Relaxed structures from a DFT study of Si(nPr)(OMe)3 adsorbed on amorphous Si2N2O with 1.7 NH2, 3.4 OH and 3.4 NH per nm²

They can include metastable forms and reference structures, such as a clean host or a free molecule. Learned potentials proposed many of the starting structures, and made any amorphous part.

A slab (C6H40N38O21Si36), relaxed in r2SCAN+rVV10 with the first 43 atoms held:
141
Lattice="10.922 0 0 0.0679 10.7905 0 0 0 36" pbc="T T F"
H 0.708 9.594 5
H 10.115 7.177 5.79
N 0.896 10.101 5.853
H 7.609 5.787 5.981
H 4.85 7.588 6.139
H 3.106 3.447 6.18
H 0.412 4.178 6.151
H 6.426 8.573 6.28
H 3.903 5.499 6.486
H 7.761 3.693 6.649
O 9.733 1.228 6.785
H 4.053 0.94 6.923
N 7.094 8.241 6.956
Si 10.594 10.637 6.956
N 2.712 3.195 7.079
Si 4.576 6.609 7.206
Si 7.427 6.565 7.23
Si 10.137 7.73 7.165
N 9.49 9.339 7.226
N 7.232 0.273 7.261
Si 1.631 9.395 7.302
H 3.095 9.39 7.338
N 7.762 3.068 7.436
Si 1.142 3.917 7.402
H 6.286 0.528 7.525
Si 8.35 1.5 7.583
N 0.922 7.84 7.628
Si 3.59 1.934 7.909
Si 7.85 9.495 7.861
N 6.018 6.035 8.082
N 8.939 6.819 8.06
N 0.775 10.541 8.269
N 3.588 7.161 8.469
O 0.424 2.97 8.571
N 1.164 5.246 8.554
Si 1.85 6.815 8.665
O 4.874 2.335 8.835
O 2.588 1.441 9.069
Si 8.107 3.356 9.133
N 8.503 1.684 9.304
N 9.365 4.446 9.44
Si 9.002 6.091 9.548
Si 0.161 4.258 9.594
Si 1.455 0.443 9.608
N 7.652 9.652 9.612
Si 6.161 5.466 9.729
N 6.686 3.828 9.954
Si 7.764 0.532 10.249
Si 3.833 7.18 10.186
Si 5.568 2.563 10.29
O 10.337 6.606 10.292
N 2.102 7.26 10.347
O 2.448 10.038 10.267
N 7.523 6.309 10.388
O 4.795 5.894 10.499
N 0.431 1.043 10.889
N 6.265 1.101 10.956
O 4.39 8.385 11.128
Si 1.803 8.785 11.065
N 0.132 9.11 11.079
O 4.61 3.361 11.313
N 0.425 4.018 11.324
Si 7.96 9.208 11.328
N 8.795 10.728 11.53
Si 10.425 7.639 11.553
Si 10.461 10.618 11.684
Si 0.837 2.416 11.872
Si 8.002 6.409 12.03
N 8.826 7.91 11.978
N 2.458 2.232 12.325
N 6.642 9.334 12.435
Si 5.939 0.185 12.454
Si 3.68 3.38 12.608
Si 3.986 8.985 12.647
N 8.987 5.147 12.748
Si 10.752 5.073 12.706
N 0.369 6.741 12.703
N 2.308 8.693 12.714
N 4.325 10.69 12.757
O 3.171 4.824 13.115
O 10.918 2.156 13.277
N 6.874 6.44 13.291
O 10.706 10.489 13.312
Si 3.25 1.127 13.411
O 6.621 1.049 13.667
Si 6.439 8.086 13.714
Si 1.369 7.689 13.774
N 4.352 2.437 13.904
N 4.765 8.192 13.924
O 6.742 3.748 13.954
Si 7.725 5.046 13.981
Si 0.334 0.881 14.243
N 0.6 4.584 14.165
Si 5.995 2.356 14.404
H 4.233 7.438 14.35
H 10.775 9.136 14.437
N 2.027 0.63 14.49
H 0.343 3.676 14.521
Si 2.239 5.031 14.475
N 2.333 6.694 14.779
O 0.459 8.507 14.861
O 7.279 8.486 15.06
H 2.287 10.631 15.101
H 3.362 3.399 15.4
H 7.809 7.772 15.434
N 8.358 5.285 15.544
H 9.354 5.462 15.597
O 10.485 1.015 15.651
O 2.825 4.149 15.714
H 2.418 7.038 15.73
N 6.132 2.06 16.075
H 4.526 10.105 16.151
H 8.073 4.668 16.29
H 0.087 0.745 16.432
H 6.879 1.46 16.392
H 5.89 2.75 16.767
H 4.996 8.539 16.806
O 2.99 8.977 16.991
C 4.358 9.406 16.973
H 9.861 9.583 16.962
H 3.11 1.3 17.221
H 0.514 7.714 17.234
H 1.659 2.304 17.332
H 8.891 7.298 17.417
O 1.312 0.299 17.607
C 2.168 1.442 17.759
C 9.955 9.11 17.943
H 4.632 9.889 17.915
C 0.408 8.436 18.049
H 7.843 8.596 17.993
Si 1.866 9.573 18.029
C 8.815 8.119 18.135
H 9.873 9.914 18.682
H 2.373 1.614 18.816
H 0.462 7.862 18.984
H 8.839 7.68 19.136
O 2.566 9.792 19.497
H 3.866 8.158 19.557
C 3.195 8.735 20.203
H 2.454 8.054 20.631
H 3.78 9.167 21.015

A slab (C6H40N38O21Si36), relaxed in r2SCAN+rVV10 with the first 43 atoms held:
141
Lattice="10.922 0 0 0.0679 10.7905 0 0 0 36" pbc="T T F"
H 0.708 9.594 5
H 10.115 7.177 5.79
N 0.896 10.101 5.853
H 7.609 5.787 5.981
H 4.85 7.588 6.139
H 3.106 3.447 6.18
H 0.412 4.178 6.151
H 6.426 8.573 6.28
H 3.903 5.499 6.486
H 7.761 3.693 6.649
O 9.733 1.228 6.785
H 4.053 0.94 6.923
N 7.094 8.241 6.956
Si 10.594 10.637 6.956
N 2.712 3.195 7.079
Si 4.576 6.609 7.206
Si 7.427 6.565 7.23
Si 10.137 7.73 7.165
N 9.49 9.339 7.226
N 7.232 0.273 7.261
Si 1.631 9.395 7.302
H 3.095 9.39 7.338
N 7.762 3.068 7.436
Si 1.142 3.917 7.402
H 6.286 0.528 7.525
Si 8.35 1.5 7.583
N 0.922 7.84 7.628
Si 3.59 1.934 7.909
Si 7.85 9.495 7.861
N 6.018 6.035 8.082
N 8.939 6.819 8.06
N 0.775 10.541 8.269
N 3.588 7.161 8.469
O 0.424 2.97 8.571
N 1.164 5.246 8.554
Si 1.85 6.815 8.665
O 4.874 2.335 8.835
O 2.588 1.441 9.069
Si 8.107 3.356 9.133
N 8.503 1.684 9.304
N 9.365 4.446 9.44
Si 9.002 6.091 9.548
Si 0.161 4.258 9.594
Si 1.459 0.44 9.607
N 7.652 9.656 9.614
Si 6.16 5.465 9.728
N 6.685 3.827 9.955
Si 3.834 7.18 10.188
Si 7.763 0.536 10.254
Si 5.565 2.563 10.294
O 10.339 6.608 10.283
N 2.103 7.259 10.346
O 2.452 10.036 10.268
N 7.522 6.309 10.383
O 4.795 5.892 10.499
N 0.437 1.042 10.888
N 6.264 1.104 10.967
O 4.387 8.379 11.142
Si 1.807 8.784 11.067
N 0.135 9.11 11.073
O 4.606 3.355 11.321
N 0.43 4.014 11.321
Si 7.958 9.213 11.328
Si 10.425 7.639 11.544
N 8.799 10.731 11.534
Si 10.466 10.617 11.678
Si 0.843 2.413 11.873
Si 8 6.41 12.023
N 8.825 7.912 11.97
N 2.457 2.226 12.352
N 6.639 9.341 12.434
Si 5.927 0.19 12.465
Si 3.687 3.369 12.626
Si 10.755 5.071 12.696
N 8.991 5.151 12.739
N 0.374 6.734 12.683
N 2.306 8.689 12.72
Si 3.984 8.984 12.662
N 4.314 10.69 12.775
O 3.184 4.82 13.125
O 10.911 2.15 13.27
N 6.872 6.441 13.283
O 10.722 10.478 13.305
Si 3.246 1.127 13.452
O 6.607 1.042 13.691
Si 6.45 8.09 13.709
Si 1.36 7.679 13.765
N 4.366 2.428 13.919
N 4.776 8.198 13.941
O 6.763 3.764 13.97
Si 7.741 5.063 13.983
Si 0.334 0.876 14.238
N 0.601 4.583 14.157
Si 6.021 2.375 14.424
H 4.24 7.449 14.374
H 10.739 9.095 14.432
N 2.011 0.668 14.548
H 0.344 3.678 14.52
Si 2.239 5.028 14.473
N 2.335 6.698 14.783
O 0.416 8.456 14.847
O 7.342 8.484 15.023
H 2.27 10.755 15.262
H 3.373 3.422 15.442
H 7.816 7.739 15.415
N 8.402 5.334 15.53
H 9.525 0.922 15.638
H 9.401 5.503 15.559
O 10.487 0.977 15.659
O 2.806 4.16 15.726
H 2.233 6.979 15.752
N 6.32 2.209 16.091
H 5.361 6.067 16.183
H 8.121 4.755 16.306
H 5.045 8.601 16.388
H 5.916 1.408 16.566
H 6.203 3.03 16.668
H 2.544 1.676 17.114
H 0.277 9.128 17.121
O 2.274 9.529 17.199
C 5.396 6.037 17.276
C 4.924 8.534 17.474
O 4.207 0.497 17.567
H 3.995 2.538 17.65
H 5.071 5.04 17.589
H 6.436 6.184 17.577
H 3.466 6.93 17.566
C 3.389 1.647 17.808
C 0.981 9.586 17.811
C 4.501 7.114 17.876
H 5.911 8.771 17.887
Si 3.687 9.804 17.97
H 0.686 10.623 17.985
H 3.011 1.653 18.835
H 0.986 9.049 18.762
H 4.498 7.023 18.967
O 3.322 9.774 19.571
H 4.737 0.171 20.427
H 5.079 9.208 20.535
C 4.314 9.992 20.56
H 3.832 9.975 21.537

A slab (C6H40N38O21Si36), relaxed in r2SCAN+rVV10 with the first 43 atoms held:
141
Lattice="10.922 0 0 0.0679 10.7905 0 0 0 36" pbc="T T F"
H 0.708 9.594 5
H 10.115 7.177 5.79
N 0.896 10.101 5.853
H 7.609 5.787 5.981
H 4.85 7.588 6.139
H 3.106 3.447 6.18
H 0.412 4.178 6.151
H 6.426 8.573 6.28
H 3.903 5.499 6.486
H 7.761 3.693 6.649
O 9.733 1.228 6.785
H 4.053 0.94 6.923
N 7.094 8.241 6.956
Si 10.594 10.637 6.956
N 2.712 3.195 7.079
Si 4.576 6.609 7.206
Si 7.427 6.565 7.23
Si 10.137 7.73 7.165
N 9.49 9.339 7.226
N 7.232 0.273 7.261
Si 1.631 9.395 7.302
H 3.095 9.39 7.338
N 7.762 3.068 7.436
Si 1.142 3.917 7.402
H 6.286 0.528 7.525
Si 8.35 1.5 7.583
N 0.922 7.84 7.628
Si 3.59 1.934 7.909
Si 7.85 9.495 7.861
N 6.018 6.035 8.082
N 8.939 6.819 8.06
N 0.775 10.541 8.269
N 3.588 7.161 8.469
O 0.424 2.97 8.571
N 1.164 5.246 8.554
Si 1.85 6.815 8.665
O 4.874 2.335 8.835
O 2.588 1.441 9.069
Si 8.107 3.356 9.133
N 8.503 1.684 9.304
N 9.365 4.446 9.44
Si 9.002 6.091 9.548
Si 0.161 4.258 9.594
Si 1.458 0.44 9.607
N 7.652 9.654 9.608
Si 6.164 5.466 9.73
N 6.687 3.828 9.954
Si 7.765 0.533 10.25
Si 3.831 7.172 10.188
Si 5.57 2.563 10.287
O 10.336 6.604 10.296
N 2.1 7.254 10.348
O 2.45 10.033 10.266
N 7.524 6.308 10.395
O 4.795 5.887 10.498
N 0.433 1.04 10.885
N 6.264 1.103 10.96
O 4.383 8.369 11.141
Si 1.805 8.781 11.065
N 0.133 9.106 11.066
O 4.603 3.352 11.303
N 0.421 4.023 11.321
Si 7.956 9.205 11.318
N 8.794 10.725 11.531
Si 10.426 7.64 11.555
Si 10.461 10.611 11.672
Si 0.829 2.422 11.864
Si 8.01 6.412 12.04
N 8.827 7.916 11.976
N 2.447 2.237 12.331
Si 5.918 0.172 12.439
N 6.624 9.326 12.404
Si 3.685 3.372 12.603
Si 10.748 5.073 12.719
N 0.363 6.746 12.715
N 2.302 8.688 12.718
Si 3.979 8.979 12.655
N 4.302 10.688 12.745
N 8.985 5.149 12.764
O 3.198 4.825 13.098
O 10.89 2.152 13.255
N 6.889 6.462 13.311
O 10.707 10.465 13.301
Si 3.235 1.127 13.41
O 6.598 0.994 13.689
Si 6.441 8.103 13.712
Si 1.375 7.682 13.785
N 4.363 2.417 13.892
O 6.76 3.718 13.862
Si 7.701 5.047 13.992
N 4.771 8.225 13.951
N 0.637 4.567 14.146
Si 0.314 0.877 14.213
Si 6.021 2.354 14.375
H 4.239 7.504 14.432
N 1.995 0.666 14.501
Si 2.268 5.027 14.457
H 10.769 9.082 14.544
H 0.352 3.696 14.563
N 2.367 6.69 14.77
O 0.517 8.494 14.918
O 7.334 8.479 15.026
H 2.243 10.692 15.142
H 3.406 3.41 15.397
H 9.508 0.959 15.59
O 10.47 0.977 15.641
N 8.167 5.154 15.616
H 6.932 9.128 15.626
O 2.872 4.166 15.701
H 2.371 6.969 15.745
H 8.853 5.845 15.882
N 6.35 2.183 16.044
H 8.284 4.295 16.133
H 3.749 0.009 16.463
H 6.202 1.273 16.465
H 4.786 5.825 16.597
H 6.276 6.796 16.567
H 6.076 2.916 16.682
H 2.32 2.108 17.145
C 5.344 6.614 17.105
O 4.525 7.784 17.126
O 6.366 9.824 17.295
H 2.65 9.859 17.374
C 3.603 10.394 17.459
H 8.127 8.764 17.608
H 8.256 10.534 17.654
Si 4.944 9.186 17.842
C 7.639 9.682 17.942
C 2.227 1.672 18.14
H 5.578 6.281 18.122
H 1.289 1.112 18.16
C 3.405 0.76 18.458
H 4.335 1.34 18.464
H 2.151 2.493 18.856
H 7.52 9.666 19.024
O 5.21 8.943 19.441
H 3.3 0.36 19.471
H 3.892 7.358 19.766
C 4.28 8.252 20.263
H 3.438 8.899 20.527
H 4.791 7.954 21.179

A slab (C6H40N38O21Si36), relaxed in r2SCAN+rVV10 with the first 43 atoms held:
141
Lattice="10.922 0 0 0.0679 10.7905 0 0 0 36" pbc="T T F"
H 0.708 9.594 5
H 10.115 7.177 5.79
N 0.896 10.101 5.853
H 7.609 5.787 5.981
H 4.85 7.588 6.139
H 3.106 3.447 6.18
H 0.412 4.178 6.151
H 6.426 8.573 6.28
H 3.903 5.499 6.486
H 7.761 3.693 6.649
O 9.733 1.228 6.785
H 4.053 0.94 6.923
N 7.094 8.241 6.956
Si 10.594 10.637 6.956
N 2.712 3.195 7.079
Si 4.576 6.609 7.206
Si 7.427 6.565 7.23
Si 10.137 7.73 7.165
N 9.49 9.339 7.226
N 7.232 0.273 7.261
Si 1.631 9.395 7.302
H 3.095 9.39 7.338
N 7.762 3.068 7.436
Si 1.142 3.917 7.402
H 6.286 0.528 7.525
Si 8.35 1.5 7.583
N 0.922 7.84 7.628
Si 3.59 1.934 7.909
Si 7.85 9.495 7.861
N 6.018 6.035 8.082
N 8.939 6.819 8.06
N 0.775 10.541 8.269
N 3.588 7.161 8.469
O 0.424 2.97 8.571
N 1.164 5.246 8.554
Si 1.85 6.815 8.665
O 4.874 2.335 8.835
O 2.588 1.441 9.069
Si 8.107 3.356 9.133
N 8.503 1.684 9.304
N 9.365 4.446 9.44
Si 9.002 6.091 9.548
Si 0.161 4.258 9.594
Si 1.457 0.441 9.608
N 7.648 9.663 9.614
Si 6.163 5.467 9.728
N 6.687 3.829 9.954
Si 3.833 7.176 10.188
Si 7.763 0.541 10.26
Si 5.567 2.567 10.289
O 10.335 6.606 10.294
N 2.102 7.255 10.347
O 2.449 10.036 10.27
N 7.523 6.312 10.383
O 4.797 5.892 10.498
N 0.426 1.041 10.884
N 6.269 1.118 10.984
O 4.388 8.371 11.146
Si 1.803 8.78 11.063
N 0.131 9.107 11.061
O 4.579 3.369 11.274
N 0.411 4.021 11.326
Si 7.949 9.215 11.328
N 8.794 10.732 11.541
Si 10.418 7.644 11.551
Si 10.462 10.61 11.673
Si 0.821 2.418 11.867
Si 8 6.419 12.024
N 8.82 7.92 11.973
N 2.44 2.234 12.323
N 6.629 9.338 12.431
Si 5.923 0.185 12.47
Si 3.67 3.378 12.579
Si 10.732 5.082 12.716
N 0.356 6.751 12.709
N 2.304 8.684 12.716
Si 3.981 8.985 12.658
N 4.304 10.69 12.749
N 8.976 5.167 12.761
O 3.178 4.83 13.083
O 10.9 2.135 13.27
N 6.846 6.456 13.261
O 10.727 10.453 13.3
Si 3.245 1.136 13.407
O 6.577 0.997 13.742
Si 6.433 8.092 13.717
O 6.829 3.687 13.775
Si 1.374 7.677 13.774
N 4.366 2.435 13.857
Si 7.668 5.07 13.967
N 4.759 8.222 13.963
N 0.61 4.568 14.147
Si 0.339 0.855 14.22
Si 6.015 2.401 14.364
Si 2.247 5.011 14.443
H 4.23 7.454 14.372
N 2.021 0.671 14.512
H 0.35 3.667 14.516
H 10.768 9.062 14.559
N 2.355 6.677 14.771
O 0.528 8.483 14.924
O 7.345 8.375 15.036
H 2.313 10.726 15.174
H 3.445 3.432 15.372
H 9.54 0.855 15.608
N 8 5.292 15.616
O 10.499 0.932 15.654
O 2.833 4.126 15.678
H 2.17 6.898 15.744
H 6.995 8.974 15.721
H 8.286 6.229 15.871
N 6.249 2.428 16.05
H 8.547 4.601 16.109
H 6.342 3.345 16.468
H 5.639 1.837 16.604
H 4.474 7.891 16.65
O 4.22 0.365 17.127
H 7.692 0.754 17.094
H 2.908 1.943 17.137
H 2.232 8.609 17.231
O 6.587 9.838 17.193
H 8.623 9.989 17.312
H 2.186 0.397 17.603
H 2.649 6.068 17.57
C 7.746 10.574 17.594
C 3.078 1.023 17.693
C 4.321 8.259 17.668
Si 5.089 9.929 17.854
C 2.833 8.191 18.046
H 4.897 7.58 18.311
C 2.376 6.77 18.362
H 1.296 6.716 18.508
H 3.253 1.255 18.745
H 7.75 10.729 18.675
H 2.629 8.828 18.916
H 2.858 6.408 19.274
O 5.188 10.365 19.432
H 6.546 8.962 20.177
C 5.618 9.475 20.45
H 4.853 8.722 20.661
H 5.794 10.056 21.355

A slab (H24N38O18Si35), relaxed in r2SCAN+rVV10 with the first 43 atoms held:
115
Lattice="10.922 0 0 0.0679 10.7905 0 0 0 29" pbc="T T F"
H 0.708 9.594 5
H 10.115 7.177 5.79
N 0.896 10.101 5.853
H 7.609 5.787 5.981
H 4.85 7.588 6.139
H 3.106 3.447 6.18
H 0.412 4.178 6.151
H 6.426 8.573 6.28
H 3.903 5.499 6.486
H 7.761 3.693 6.649
O 9.733 1.228 6.785
H 4.053 0.94 6.923
N 7.094 8.241 6.956
Si 10.594 10.637 6.956
N 2.712 3.195 7.079
Si 4.576 6.609 7.206
Si 7.427 6.565 7.23
Si 10.137 7.73 7.165
N 9.49 9.339 7.226
N 7.232 0.273 7.261
Si 1.631 9.395 7.302
H 3.095 9.39 7.338
N 7.762 3.068 7.436
Si 1.142 3.917 7.402
H 6.286 0.528 7.525
Si 8.35 1.5 7.583
N 0.922 7.84 7.628
Si 3.59 1.934 7.909
Si 7.85 9.495 7.861
N 6.018 6.035 8.082
N 8.939 6.819 8.06
N 0.775 10.541 8.269
N 3.588 7.161 8.469
O 0.424 2.97 8.571
N 1.164 5.246 8.554
Si 1.85 6.815 8.665
O 4.874 2.335 8.835
O 2.588 1.441 9.069
Si 8.107 3.356 9.133
N 8.503 1.684 9.304
N 9.365 4.446 9.44
Si 9.002 6.091 9.548
Si 0.161 4.258 9.594
Si 1.457 0.44 9.609
N 7.65 9.656 9.612
Si 6.162 5.466 9.728
N 6.687 3.828 9.953
Si 3.834 7.175 10.187
Si 7.765 0.535 10.251
Si 5.569 2.564 10.289
O 10.337 6.606 10.292
N 2.103 7.256 10.348
O 2.45 10.036 10.271
N 7.522 6.311 10.385
O 4.795 5.889 10.497
N 0.431 1.04 10.89
N 6.266 1.105 10.961
O 4.392 8.374 11.137
Si 1.807 8.781 11.067
N 0.136 9.109 11.073
O 4.601 3.36 11.301
N 0.418 4.017 11.325
Si 7.956 9.213 11.327
Si 10.422 7.643 11.55
N 8.797 10.73 11.532
Si 10.462 10.612 11.683
Si 0.833 2.414 11.871
Si 7.997 6.42 12.028
N 8.825 7.917 11.971
N 2.453 2.232 12.324
N 6.637 9.339 12.433
Si 5.933 0.187 12.455
Si 3.679 3.377 12.599
Si 10.738 5.077 12.704
N 8.978 5.157 12.746
N 0.359 6.746 12.706
N 2.312 8.679 12.718
Si 3.991 8.979 12.654
N 4.318 10.688 12.748
O 3.168 4.823 13.1
O 10.92 2.14 13.278
N 6.868 6.455 13.287
O 10.71 10.463 13.312
Si 3.251 1.128 13.405
O 6.61 1.039 13.68
Si 6.445 8.1 13.719
O 6.711 3.754 13.844
Si 1.376 7.674 13.775
N 4.352 2.432 13.893
N 4.77 8.211 13.948
Si 7.698 5.042 13.962
Si 0.339 0.856 14.228
N 0.59 4.576 14.154
Si 6.006 2.378 14.378
H 4.242 7.465 14.393
N 2.029 0.637 14.5
H 0.323 3.671 14.508
Si 2.233 5.006 14.458
H 10.768 9.077 14.547
N 2.345 6.671 14.784
O 0.517 8.483 14.91
O 7.328 8.513 15.031
H 2.292 10.614 15.075
H 3.352 3.37 15.382
H 7.735 7.771 15.492
O 10.46 0.931 15.635
N 8.249 5.194 15.562
O 2.796 4.107 15.693
H 9.213 5.468 15.7
H 2.197 6.909 15.758
N 6.283 2.238 16.052
H 7.988 4.462 16.209
H 0.057 1.111 16.42
H 6.553 1.336 16.413
H 5.731 2.751 16.721

The free adsorbate (C6H16O3Si), relaxed in r2SCAN+rVV10:
26
C6H16O3Si
Si 0.464 0.081 -0.339
C -3.489 -1.332 0.074
C -2.271 -0.427 0.213
C -1.031 -0.992 -0.49
H -4.361 -0.914 0.58
H -3.748 -1.476 -0.977
H -3.293 -2.318 0.502
H -2.498 0.561 -0.197
H -2.051 -0.269 1.273
H -0.792 -1.986 -0.094
H -1.239 -1.144 -1.555
C 1.231 -0.528 2.153
O 0.843 0.46 1.214
H 0.382 -1.158 2.438
H 1.603 -0.025 3.046
H 2.022 -1.172 1.755
C 2.982 -0.16 -1.203
O 1.703 -0.745 -1.019
H 3.683 -0.948 -1.476
H 2.959 0.582 -2.006
H 3.339 0.324 -0.287
C 0.739 2.766 -0.7
O 0.189 1.511 -1.066
H 0.752 2.892 0.384
H 1.76 2.87 -1.08
H 0.122 3.548 -1.145
